Relaxed structures: In0.25Ga0.75As0.25Sb0.75/In0.5Al0.5As0.5Sb0.5 on InAs(001)

Each layer is strained to the substrate's lattice, and an alloy is one quasirandom cell.

A superlattice of the two layers (Al12As20Ga17In19Sb28), relaxed in r2SCAN:
96
Lattice="8.6069 0 0 0 8.6069 0 0 0 36.7141" pbc="T T T"
Ga 4.24 4.399 0.781
In 4.379 8.544 0.763
In 8.479 0.016 0.942
Ga 0.066 4.32 0.88
As 2.2 4.399 2.244
Sb 6.408 4.31 2.335
Sb 2.192 8.52 2.435
As 6.361 0 2.505
Ga 6.345 6.509 3.842
Ga 6.331 2.098 3.866
In 2.272 2.289 3.854
Ga 2.251 6.326 3.852
As 4.319 6.42 5.293
Sb 8.585 6.427 5.277
As 4.396 2.156 5.408
Sb 8.52 2.152 5.36
Ga 4.358 4.319 6.708
Ga 4.33 8.563 6.709
Ga 8.556 4.318 6.835
Ga 8.591 8.565 6.831
Sb 2.176 4.368 8.232
Sb 6.43 4.311 8.345
Sb 2.18 8.519 8.266
Sb 6.439 8.595 8.382
In 2.151 2.148 9.909
Ga 6.442 2.195 9.915
Ga 2.166 6.435 9.871
Ga 6.45 6.413 9.896
Sb 4.312 6.387 11.41
Sb 8.604 6.387 11.427
Sb 4.384 2.239 11.535
Sb 8.516 2.237 11.561
Ga 0.065 4.361 13.141
Ga 4.24 4.358 13.075
In 4.439 8.576 13.112
In 8.45 8.57 13.175
As 2.201 4.409 14.515
Sb 6.406 4.332 14.615
Sb 2.174 8.51 14.67
As 6.406 8.594 14.849
In 2.258 2.274 16.098
Ga 2.275 6.342 16.121
Ga 6.341 2.123 16.159
Ga 6.329 6.489 16.18
Sb 0.012 6.357 17.544
Sb 8.534 2.238 17.629
As 4.293 6.443 17.628
As 4.376 2.153 17.68
Al 4.284 4.306 18.971
Al 4.306 8.601 19.02
Al 0.071 4.328 19.199
In 0.003 8.572 19.223
As 2.239 4.316 20.395
As 2.328 8.585 20.504
As 6.285 0.028 20.563
Sb 6.411 4.263 20.588
Al 6.383 2.02 22.019
In 2.237 2.177 21.966
In 2.293 6.42 22.033
In 6.328 6.55 22.203
Sb 8.54 2.093 23.546
Sb 4.389 2.215 23.731
Sb 0.058 6.505 23.707
As 4.255 6.403 23.805
Al 4.329 4.412 25.225
In 8.558 4.249 25.314
In 4.247 8.537 25.35
In 0.095 0.058 25.453
Sb 2.27 4.221 26.866
As 2.21 0.071 26.998
Sb 6.315 4.348 26.981
Sb 6.435 8.573 27.087
Al 2.312 2.058 28.418
Al 6.29 2.18 28.522
In 2.186 6.513 28.503
Al 6.425 6.43 28.645
Sb 0.034 2.229 29.817
As 8.541 6.4 29.945
As 4.263 2.116 29.969
As 4.374 6.493 30.064
Al 4.211 4.29 31.273
Al 0.112 4.396 31.342
Al 4.325 0.022 31.421
In 8.559 8.564 31.466
Sb 6.445 4.214 32.724
As 2.182 4.347 32.692
As 2.262 8.579 32.791
As 6.321 0.07 32.94
In 2.149 2.177 34.235
Al 6.438 2.117 34.338
In 2.263 6.44 34.345
In 6.338 6.444 34.394
Sb 4.349 2.265 35.933
Sb 8.544 2.23 35.957
Sb 0.002 6.401 35.998
As 4.294 6.364 36.016
